Relaxed surfaces of Zn10Al11Cu2TaPd24 (P-3m1)

Miller indices refer to the conventional cell with roughly a = 8.6 Å, c = 10.6 Å. A slab's termination, or an adsorbate's site, needn't be the most stable one. Unless it was free, the lattice is the bulk crystal's, which may come from another functional.

A (11-20) slab (22 Al, 4 Cu, 48 Pd, 2 Ta and 20 Zn atoms), relaxed in r2SCAN with the first 48 atoms held:
96
Lattice="10.5507 0 0 0 14.8993 0 0 0 21.3874" pbc="T T F"
Zn 3.528 5.001 6.026
Zn 0 7.45 6.046
Zn 7.022 9.899 6.026
Zn 0 0 6.106
Al 5.275 0 6.154
Al 1.764 2.499 6.2
Cu 7.064 2.466 6.167
Al 8.787 4.92 6.189
Al 1.764 9.979 6.189
Cu 3.486 12.434 6.167
Al 8.786 12.4 6.2
Pd 2.633 0.05 6.295
Pd 4.379 2.483 6.297
Pd 9.714 2.5 6.298
Pd 0.875 4.978 6.295
Pd 6.173 4.951 6.293
Ta 5.275 7.45 6.256
Pd 7.946 7.436 6.301
Pd 2.604 7.463 6.301
Pd 4.377 9.949 6.293
Pd 9.676 9.922 6.295
Pd 0.837 12.399 6.298
Pd 6.171 12.416 6.297
Pd 7.917 14.849 6.295
Pd 6.155 1.262 8.315
Al 8.783 1.256 8.325
Pd 2.627 3.717 8.338
Zn 7.041 6.21 8.347
Pd 9.686 6.21 8.347
Pd 0.864 8.689 8.347
Zn 3.51 8.689 8.347
Pd 7.923 11.182 8.338
Al 1.767 13.643 8.325
Pd 4.395 13.637 8.315
Pd 0.864 1.24 8.354
Zn 3.51 1.239 8.354
Zn 0 3.725 8.351
Al 5.275 3.725 8.351
Pd 7.923 3.732 8.363
Al 1.767 6.193 8.376
Pd 4.395 6.187 8.386
Pd 6.155 8.712 8.386
Al 8.783 8.706 8.376
Zn 0 11.174 8.351
Pd 2.627 11.167 8.363
Al 5.275 11.174 8.351
Zn 7.041 13.66 8.354
Pd 9.686 13.66 8.354
Pd 7.941 0.01 10.433
Pd 9.673 2.486 10.436
Pd 6.146 4.973 10.441
Pd 4.404 9.926 10.441
Pd 0.878 12.414 10.436
Pd 2.61 14.889 10.433
Zn 0 0 10.463
Al 1.766 2.505 10.506
Pd 4.38 2.516 10.465
Zn 7.024 2.475 10.481
Pd 0.858 4.952 10.461
Cu 3.483 4.977 10.483
Al 8.784 4.962 10.503
Zn 0 7.45 10.473
Al 5.275 7.45 10.52
Pd 7.916 7.426 10.45
Pd 2.635 7.473 10.45
Al 1.767 9.937 10.503
Cu 7.068 9.922 10.483
Pd 9.693 9.947 10.461
Zn 3.527 12.424 10.481
Pd 6.171 12.384 10.465
Al 8.785 12.394 10.506
Ta 5.275 0 10.571
Pd 0.867 1.217 12.518
Pd 7.891 3.715 12.532
Pd 4.377 6.211 12.525
Pd 9.683 6.213 12.527
Pd 0.867 8.686 12.527
Pd 6.173 8.688 12.525
Pd 2.66 11.184 12.532
Pd 9.684 13.682 12.518
Pd 6.166 1.313 12.632
Al 8.806 1.262 12.64
Pd 2.621 3.727 12.551
Al 5.251 3.789 12.607
Al 1.783 6.202 12.578
Al 8.768 8.697 12.578
Al 5.3 11.111 12.607
Pd 7.929 11.172 12.551
Al 1.744 13.638 12.64
Pd 4.384 13.586 12.632
Zn 3.501 1.215 12.733
Zn 10.533 3.7 12.737
Zn 7.028 6.207 12.744
Zn 3.523 8.693 12.744
Zn 0.018 11.199 12.737
Zn 7.05 13.684 12.733

A (11-20) slab with H added as an adsorbate (22 Al, 4 Cu, 1 H, 48 Pd, 2 Ta and 20 Zn atoms), relaxed in r2SCAN with the first 48 atoms held:
97
Lattice="10.5507 0 0 0 14.8993 0 0 0 21.3874" pbc="T T F"
Zn 3.519 1.219 6.135
Zn 10.54 3.708 6.119
Zn 7.027 6.21 6.117
Zn 3.524 8.689 6.117
Zn 0.011 11.191 6.119
Zn 7.031 13.68 6.135
Al 8.809 1.261 6.21
Al 5.256 3.777 6.242
Al 5.295 11.123 6.242
Al 1.742 13.638 6.21
Pd 0.875 1.225 6.341
Pd 6.169 1.296 6.275
Pd 2.625 3.722 6.318
Pd 7.899 3.719 6.333
Al 1.783 6.198 6.27
Pd 9.68 6.211 6.337
Pd 0.871 8.689 6.337
Al 8.767 8.701 6.27
Pd 2.651 11.18 6.333
Pd 7.926 11.177 6.318
Pd 4.381 13.603 6.275
Pd 9.675 13.674 6.341
Pd 4.382 6.211 6.355
Pd 6.169 8.689 6.355
Zn 0 0 8.386
Pd 2.6 0 8.386
Ta 5.275 0 8.386
Pd 7.95 0 8.386
Al 1.767 2.513 8.386
Pd 4.395 2.525 8.386
Zn 7.041 2.479 8.386
Pd 9.686 2.479 8.386
Pd 0.864 4.966 8.386
Cu 3.475 4.966 8.386
Pd 6.144 4.966 8.386
Al 8.784 4.966 8.386
Zn 0 7.45 8.386
Al 5.275 7.45 8.386
Pd 7.923 7.435 8.386
Pd 2.627 7.464 8.386
Al 1.766 9.933 8.386
Pd 4.406 9.933 8.386
Cu 7.075 9.933 8.386
Pd 9.687 9.933 8.386
Pd 0.864 12.42 8.386
Zn 3.51 12.42 8.386
Pd 6.155 12.375 8.386
Al 8.783 12.387 8.386
Pd 0.868 1.237 10.48
Zn 3.514 1.214 10.523
Pd 6.179 1.287 10.541
Zn 0.012 3.738 10.503
Pd 2.65 3.746 10.5
Al 5.26 3.733 10.546
Pd 7.917 3.729 10.482
Al 1.785 6.192 10.496
Pd 4.405 6.217 10.475
Zn 7.055 6.199 10.509
Pd 9.697 6.233 10.495
Pd 0.853 8.68 10.495
Zn 3.495 8.701 10.502
Pd 6.148 8.679 10.477
Al 8.773 8.715 10.501
Pd 2.631 11.18 10.474
Al 5.278 11.161 10.539
Pd 7.897 11.15 10.5
Zn 10.548 11.189 10.526
Pd 4.36 13.594 10.538
Al 1.747 13.652 10.54
Zn 7.017 13.651 10.497
Pd 9.678 13.669 10.484
Al 8.785 1.257 10.58
Pd 2.561 0.025 12.615
Al 1.76 2.517 12.634
Pd 4.361 2.457 12.57
Pd 9.718 2.534 12.564
Pd 0.883 4.994 12.561
Pd 6.18 4.953 12.58
Ta 5.273 7.446 12.62
Pd 7.946 7.436 12.566
Pd 2.605 7.483 12.564
Pd 4.369 9.943 12.564
Pd 9.682 9.938 12.568
Al 1.76 10.004 12.648
Pd 6.152 12.402 12.56
Al 8.759 12.394 12.631
Pd 0.824 12.466 12.605
Pd 7.876 14.834 12.564
Zn 10.482 0.043 12.739
Cu 7.067 2.471 12.695
Al 8.793 4.939 12.657
Al 5.245 14.88 12.678
Zn 3.533 5.008 12.827
Zn -0.001 7.459 12.812
Zn 7.017 9.893 12.834
Cu 3.465 12.424 12.765
H 2.181 13.345 13.531

A (11-20) slab with H added as an adsorbate (22 Al, 4 Cu, 1 H, 48 Pd, 2 Ta and 20 Zn atoms), relaxed in r2SCAN with the first 48 atoms held:
97
Lattice="10.5507 0 0 0 14.8993 0 0 0 21.3874" pbc="T T F"
Zn 3.519 1.219 6.135
Zn 10.54 3.708 6.119
Zn 7.027 6.21 6.117
Zn 3.524 8.689 6.117
Zn 0.011 11.191 6.119
Zn 7.031 13.68 6.135
Al 8.809 1.261 6.21
Al 5.256 3.777 6.242
Al 5.295 11.123 6.242
Al 1.742 13.638 6.21
Pd 0.875 1.225 6.341
Pd 6.169 1.296 6.275
Pd 2.625 3.722 6.318
Pd 7.899 3.719 6.333
Al 1.783 6.198 6.27
Pd 9.68 6.211 6.337
Pd 0.871 8.689 6.337
Al 8.767 8.701 6.27
Pd 2.651 11.18 6.333
Pd 7.926 11.177 6.318
Pd 4.381 13.603 6.275
Pd 9.675 13.674 6.341
Pd 4.382 6.211 6.355
Pd 6.169 8.689 6.355
Zn 0 0 8.386
Pd 2.6 0 8.386
Ta 5.275 0 8.386
Pd 7.95 0 8.386
Al 1.767 2.513 8.386
Pd 4.395 2.525 8.386
Zn 7.041 2.479 8.386
Pd 9.686 2.479 8.386
Pd 0.864 4.966 8.386
Cu 3.475 4.966 8.386
Pd 6.144 4.966 8.386
Al 8.784 4.966 8.386
Zn 0 7.45 8.386
Al 5.275 7.45 8.386
Pd 7.923 7.435 8.386
Pd 2.627 7.464 8.386
Al 1.766 9.933 8.386
Pd 4.406 9.933 8.386
Cu 7.075 9.933 8.386
Pd 9.687 9.933 8.386
Pd 0.864 12.42 8.386
Zn 3.51 12.42 8.386
Pd 6.155 12.375 8.386
Al 8.783 12.387 8.386
Pd 0.87 1.241 10.475
Zn 3.527 1.252 10.501
Pd 6.181 1.298 10.542
Zn 0.01 3.733 10.504
Pd 2.645 3.746 10.504
Pd 7.918 3.723 10.486
Al 5.261 3.753 10.542
Al 1.782 6.186 10.49
Pd 4.401 6.225 10.466
Zn 7.043 6.193 10.505
Pd 9.694 6.221 10.491
Pd 0.838 8.676 10.494
Zn 3.495 8.698 10.51
Pd 6.129 8.679 10.495
Al 8.753 8.709 10.491
Pd 2.646 11.171 10.507
Al 5.283 11.16 10.537
Pd 7.893 11.165 10.509
Zn 10.536 11.17 10.503
Pd 4.37 13.622 10.543
Zn 7.027 13.67 10.491
Pd 9.683 13.662 10.477
Al 8.795 1.251 10.566
Al 1.758 13.655 10.574
Pd 7.94 7.414 12.55
Pd 2.573 7.46 12.541
Pd 6.173 12.445 12.55
Pd 2.637 0.087 12.567
Al 1.767 2.52 12.643
Pd 4.382 2.501 12.569
Pd 9.727 2.509 12.56
Pd 0.874 4.986 12.566
Pd 6.192 4.955 12.59
Pd 9.645 9.92 12.565
Pd 4.284 9.994 12.6
Pd 0.806 12.395 12.564
Al 8.775 12.407 12.645
Pd 7.91 14.848 12.564
Al 5.272 0.024 12.694
Zn 10.548 0.007 12.739
Cu 7.076 2.468 12.704
Al 8.8 4.923 12.667
Ta 5.26 7.433 12.668
Al 1.698 9.969 12.654
Cu 3.456 12.484 12.696
Zn 3.539 5.017 12.824
Zn 10.529 7.449 12.824
Zn 7.019 9.887 12.768
H 5.243 9.048 13.794

A (11-20) slab with H added as an adsorbate (22 Al, 4 Cu, 1 H, 48 Pd, 2 Ta and 20 Zn atoms), relaxed in r2SCAN with the first 48 atoms held:
97
Lattice="10.5507 0 0 0 14.8993 0 0 0 21.3874" pbc="T T F"
Zn 3.519 1.219 6.135
Zn 10.54 3.708 6.119
Zn 7.027 6.21 6.117
Zn 3.524 8.689 6.117
Zn 0.011 11.191 6.119
Zn 7.031 13.68 6.135
Al 8.809 1.261 6.21
Al 5.256 3.777 6.242
Al 5.295 11.123 6.242
Al 1.742 13.638 6.21
Pd 0.875 1.225 6.341
Pd 6.169 1.296 6.275
Pd 2.625 3.722 6.318
Pd 7.899 3.719 6.333
Al 1.783 6.198 6.27
Pd 9.68 6.211 6.337
Pd 0.871 8.689 6.337
Al 8.767 8.701 6.27
Pd 2.651 11.18 6.333
Pd 7.926 11.177 6.318
Pd 4.381 13.603 6.275
Pd 9.675 13.674 6.341
Pd 4.382 6.211 6.355
Pd 6.169 8.689 6.355
Zn 0 0 8.386
Pd 2.6 0 8.386
Ta 5.275 0 8.386
Pd 7.95 0 8.386
Al 1.767 2.513 8.386
Pd 4.395 2.525 8.386
Zn 7.041 2.479 8.386
Pd 9.686 2.479 8.386
Pd 0.864 4.966 8.386
Cu 3.475 4.966 8.386
Pd 6.144 4.966 8.386
Al 8.784 4.966 8.386
Zn 0 7.45 8.386
Al 5.275 7.45 8.386
Pd 7.923 7.435 8.386
Pd 2.627 7.464 8.386
Al 1.766 9.933 8.386
Pd 4.406 9.933 8.386
Cu 7.075 9.933 8.386
Pd 9.687 9.933 8.386
Pd 0.864 12.42 8.386
Zn 3.51 12.42 8.386
Pd 6.155 12.375 8.386
Al 8.783 12.387 8.386
Pd 0.868 1.237 10.473
Zn 3.541 1.265 10.516
Pd 6.188 1.294 10.546
Zn 0.004 3.733 10.501
Pd 2.645 3.749 10.511
Al 5.255 3.748 10.505
Pd 7.909 3.721 10.471
Al 1.771 6.201 10.506
Pd 4.397 6.216 10.495
Zn 7.04 6.192 10.519
Pd 9.686 6.228 10.495
Pd 0.847 8.678 10.497
Zn 3.491 8.714 10.507
Pd 6.142 8.688 10.471
Al 8.759 8.71 10.5
Pd 2.623 11.188 10.482
Al 5.282 11.168 10.532
Pd 7.895 11.157 10.504
Zn 10.531 11.17 10.505
Pd 4.359 13.622 10.542
Zn 7.019 13.658 10.502
Pd 9.674 13.662 10.473
Al 8.786 1.252 10.575
Al 1.754 13.66 10.581
Pd 2.651 0.103 12.568
Al 1.743 2.517 12.636
Pd 9.71 2.511 12.554
Pd 4.38 2.566 12.61
Al 8.76 4.917 12.648
Pd 0.839 4.993 12.565
Pd 6.117 4.967 12.599
Pd 7.927 7.419 12.574
Pd 2.59 7.509 12.573
Ta 5.267 7.507 12.625
Pd 9.65 9.922 12.563
Pd 4.351 9.981 12.579
Pd 0.798 12.402 12.563
Pd 6.15 12.423 12.567
Al 8.761 12.404 12.639
Pd 7.9 14.85 12.563
Al 5.271 0.013 12.685
Zn 10.543 0.015 12.732
Al 1.736 10 12.661
Cu 3.45 12.46 12.699
Cu 7.07 2.493 12.761
Zn 3.452 5.059 12.801
Zn 10.536 7.464 12.814
Zn 7 9.905 12.842
H 5.775 3.407 13.524

A (11-20) slab with H added as an adsorbate (22 Al, 4 Cu, 1 H, 48 Pd, 2 Ta and 20 Zn atoms), relaxed in r2SCAN with the first 48 atoms held:
97
Lattice="10.5507 0 0 0 14.8993 0 0 0 21.3874" pbc="T T F"
Zn 3.519 1.219 6.135
Zn 10.54 3.708 6.119
Zn 7.027 6.21 6.117
Zn 3.524 8.689 6.117
Zn 0.011 11.191 6.119
Zn 7.031 13.68 6.135
Al 8.809 1.261 6.21
Al 5.256 3.777 6.242
Al 5.295 11.123 6.242
Al 1.742 13.638 6.21
Pd 0.875 1.225 6.341
Pd 6.169 1.296 6.275
Pd 2.625 3.722 6.318
Pd 7.899 3.719 6.333
Al 1.783 6.198 6.27
Pd 9.68 6.211 6.337
Pd 0.871 8.689 6.337
Al 8.767 8.701 6.27
Pd 2.651 11.18 6.333
Pd 7.926 11.177 6.318
Pd 4.381 13.603 6.275
Pd 9.675 13.674 6.341
Pd 4.382 6.211 6.355
Pd 6.169 8.689 6.355
Zn 0 0 8.386
Pd 2.6 0 8.386
Ta 5.275 0 8.386
Pd 7.95 0 8.386
Al 1.767 2.513 8.386
Pd 4.395 2.525 8.386
Zn 7.041 2.479 8.386
Pd 9.686 2.479 8.386
Pd 0.864 4.966 8.386
Cu 3.475 4.966 8.386
Pd 6.144 4.966 8.386
Al 8.784 4.966 8.386
Zn 0 7.45 8.386
Al 5.275 7.45 8.386
Pd 7.923 7.435 8.386
Pd 2.627 7.464 8.386
Al 1.766 9.933 8.386
Pd 4.406 9.933 8.386
Cu 7.075 9.933 8.386
Pd 9.687 9.933 8.386
Pd 0.864 12.42 8.386
Zn 3.51 12.42 8.386
Pd 6.155 12.375 8.386
Al 8.783 12.387 8.386
Pd 0.87 1.231 10.481
Zn 3.526 1.234 10.498
Pd 6.184 1.292 10.546
Zn 0.003 3.731 10.502
Pd 2.631 3.721 10.494
Al 5.25 3.748 10.531
Pd 7.915 3.731 10.481
Al 1.789 6.182 10.496
Pd 4.396 6.209 10.486
Zn 7.034 6.216 10.509
Pd 9.694 6.226 10.494
Pd 0.856 8.674 10.494
Zn 3.517 8.683 10.509
Pd 6.155 8.69 10.486
Al 8.761 8.717 10.496
Pd 2.635 11.168 10.481
Al 5.3 11.151 10.531
Pd 7.919 11.178 10.494
Zn 10.548 11.168 10.502
Pd 4.367 13.607 10.546
Zn 7.025 13.665 10.498
Pd 9.681 13.668 10.481
Al 8.793 1.257 10.565
Al 1.758 13.642 10.565
Pd 2.638 0.051 12.564
Al 1.77 2.5 12.648
Pd 4.381 2.478 12.56
Pd 9.729 2.508 12.562
Pd 0.876 4.979 12.56
Pd 6.172 4.965 12.559
Pd 7.941 7.442 12.552
Pd 2.61 7.458 12.552
Pd 4.378 9.934 12.559
Pd 9.675 9.921 12.56
Pd 0.822 12.391 12.562
Pd 6.17 12.422 12.56
Al 8.781 12.399 12.648
Pd 7.912 14.848 12.564
Zn 0 0 12.746
Al 5.275 0 12.688
Cu 7.076 2.485 12.7
Al 8.793 4.927 12.655
Al 1.758 9.972 12.655
Cu 3.475 12.414 12.7
Zn 3.523 4.989 12.79
Zn 0 7.45 12.819
Zn 7.027 9.91 12.79
Ta 5.275 7.45 12.856
H 5.275 7.45 14.621

A (11-20) slab with N added as an adsorbate (22 Al, 4 Cu, 1 N, 48 Pd, 2 Ta and 20 Zn atoms), relaxed in r2SCAN with the first 48 atoms held:
97
Lattice="10.5507 0 0 0 14.8993 0 0 0 21.3874" pbc="T T F"
Zn 3.519 1.219 6.135
Zn 10.54 3.708 6.119
Zn 7.027 6.21 6.117
Zn 3.524 8.689 6.117
Zn 0.011 11.191 6.119
Zn 7.031 13.68 6.135
Al 8.809 1.261 6.21
Al 5.256 3.777 6.242
Al 5.295 11.123 6.242
Al 1.742 13.638 6.21
Pd 0.875 1.225 6.341
Pd 6.169 1.296 6.275
Pd 2.625 3.722 6.318
Pd 7.899 3.719 6.333
Al 1.783 6.198 6.27
Pd 9.68 6.211 6.337
Pd 0.871 8.689 6.337
Al 8.767 8.701 6.27
Pd 2.651 11.18 6.333
Pd 7.926 11.177 6.318
Pd 4.381 13.603 6.275
Pd 9.675 13.674 6.341
Pd 4.382 6.211 6.355
Pd 6.169 8.689 6.355
Zn 0 0 8.386
Pd 2.6 0 8.386
Ta 5.275 0 8.386
Pd 7.95 0 8.386
Al 1.767 2.513 8.386
Pd 4.395 2.525 8.386
Zn 7.041 2.479 8.386
Pd 9.686 2.479 8.386
Pd 0.864 4.966 8.386
Cu 3.475 4.966 8.386
Pd 6.144 4.966 8.386
Al 8.784 4.966 8.386
Zn 0 7.45 8.386
Al 5.275 7.45 8.386
Pd 7.923 7.435 8.386
Pd 2.627 7.464 8.386
Al 1.766 9.933 8.386
Pd 4.406 9.933 8.386
Cu 7.075 9.933 8.386
Pd 9.687 9.933 8.386
Pd 0.864 12.42 8.386
Zn 3.51 12.42 8.386
Pd 6.155 12.375 8.386
Al 8.783 12.387 8.386
Pd 4.375 6.215 10.446
Pd 0.869 1.253 10.475
Zn 3.528 1.256 10.496
Pd 6.176 1.297 10.542
Zn 0.008 3.739 10.502
Pd 2.644 3.746 10.504
Pd 7.918 3.723 10.488
Al 5.264 3.762 10.538
Al 1.775 6.188 10.483
Zn 7.02 6.189 10.516
Pd 9.69 6.215 10.477
Pd 6.141 8.645 10.47
Pd 0.846 8.684 10.486
Zn 3.518 8.711 10.54
Al 8.75 8.705 10.497
Al 5.272 11.144 10.546
Pd 2.635 11.196 10.497
Zn 10.527 11.184 10.485
Pd 4.374 13.631 10.539
Zn 7.034 13.668 10.485
Pd 9.673 13.661 10.482
Al 8.792 1.254 10.561
Pd 7.861 11.134 10.554
Al 1.757 13.676 10.574
Pd 2.564 7.442 12.532
Pd 7.986 7.363 12.542
Pd 9.667 9.94 12.544
Pd 6.15 12.497 12.547
Pd 2.629 0.125 12.57
Pd 4.384 2.519 12.565
Pd 9.726 2.513 12.559
Pd 6.192 4.943 12.601
Pd 0.871 4.988 12.565
Al 1.684 9.988 12.625
Pd 4.195 10.104 12.621
Pd 0.792 12.414 12.555
Pd 7.912 14.861 12.562
Zn 10.543 0.017 12.741
Al 5.261 0.05 12.699
Al 1.761 2.536 12.654
Cu 7.071 2.467 12.704
Al 8.804 4.914 12.66
Al 8.756 12.416 12.654
Cu 3.421 12.551 12.69
Zn 3.531 5.004 12.825
Ta 5.249 7.493 12.793
Zn 10.542 7.452 12.805
Zn 7.077 9.966 12.898
N 5.65 8.969 13.786

A (11-20) slab with N added as an adsorbate (22 Al, 4 Cu, 1 N, 48 Pd, 2 Ta and 20 Zn atoms), relaxed in r2SCAN with the first 48 atoms held:
97
Lattice="10.5507 0 0 0 14.8993 0 0 0 21.3874" pbc="T T F"
Zn 3.519 1.219 6.135
Zn 10.54 3.708 6.119
Zn 7.027 6.21 6.117
Zn 3.524 8.689 6.117
Zn 0.011 11.191 6.119
Zn 7.031 13.68 6.135
Al 8.809 1.261 6.21
Al 5.256 3.777 6.242
Al 5.295 11.123 6.242
Al 1.742 13.638 6.21
Pd 0.875 1.225 6.341
Pd 6.169 1.296 6.275
Pd 2.625 3.722 6.318
Pd 7.899 3.719 6.333
Al 1.783 6.198 6.27
Pd 9.68 6.211 6.337
Pd 0.871 8.689 6.337
Al 8.767 8.701 6.27
Pd 2.651 11.18 6.333
Pd 7.926 11.177 6.318
Pd 4.381 13.603 6.275
Pd 9.675 13.674 6.341
Pd 4.382 6.211 6.355
Pd 6.169 8.689 6.355
Zn 0 0 8.386
Pd 2.6 0 8.386
Ta 5.275 0 8.386
Pd 7.95 0 8.386
Al 1.767 2.513 8.386
Pd 4.395 2.525 8.386
Zn 7.041 2.479 8.386
Pd 9.686 2.479 8.386
Pd 0.864 4.966 8.386
Cu 3.475 4.966 8.386
Pd 6.144 4.966 8.386
Al 8.784 4.966 8.386
Zn 0 7.45 8.386
Al 5.275 7.45 8.386
Pd 7.923 7.435 8.386
Pd 2.627 7.464 8.386
Al 1.766 9.933 8.386
Pd 4.406 9.933 8.386
Cu 7.075 9.933 8.386
Pd 9.687 9.933 8.386
Pd 0.864 12.42 8.386
Zn 3.51 12.42 8.386
Pd 6.155 12.375 8.386
Al 8.783 12.387 8.386
Pd 6.138 8.704 10.448
Pd 0.868 1.246 10.48
Zn 3.502 1.251 10.485
Pd 6.158 1.293 10.549
Pd 7.907 3.716 10.47
Zn 10.547 3.72 10.489
Al 5.245 3.757 10.53
Al 1.784 6.217 10.516
Pd 4.418 6.24 10.476
Zn 7.034 6.222 10.506
Pd 9.679 6.215 10.488
Pd 0.844 8.676 10.511
Zn 3.496 8.683 10.538
Al 8.739 8.707 10.5
Pd 2.629 11.182 10.477
Al 5.289 11.161 10.522
Pd 7.902 11.166 10.508
Zn 10.534 11.176 10.502
Pd 4.364 13.623 10.54
Zn 7.015 13.663 10.496
Pd 9.67 13.667 10.474
Al 8.778 1.246 10.565
Pd 2.645 3.79 10.556
Al 1.749 13.652 10.562
Pd 6.237 4.938 12.543
Pd 0.799 4.968 12.544
Pd 2.613 0.069 12.556
Pd 4.368 2.452 12.552
Pd 9.712 2.492 12.558
Pd 7.919 7.415 12.578
Pd 2.409 7.598 12.622
Pd 9.625 9.941 12.562
Al 1.716 10.044 12.632
Pd 4.365 9.996 12.553
Pd 0.796 12.417 12.562
Pd 6.15 12.422 12.561
Pd 7.884 14.839 12.567
Zn 10.53 0.006 12.747
Al 1.753 2.511 12.657
Cu 7.074 2.46 12.694
Al 8.768 4.903 12.659
Al 8.759 12.417 12.653
Cu 3.451 12.46 12.697
Al 5.251 14.882 12.699
Ta 5.205 7.454 12.805
Zn 10.446 7.466 12.791
Zn 6.999 9.902 12.816
Zn 3.47 4.898 12.891
N 3.96 6.557 13.792
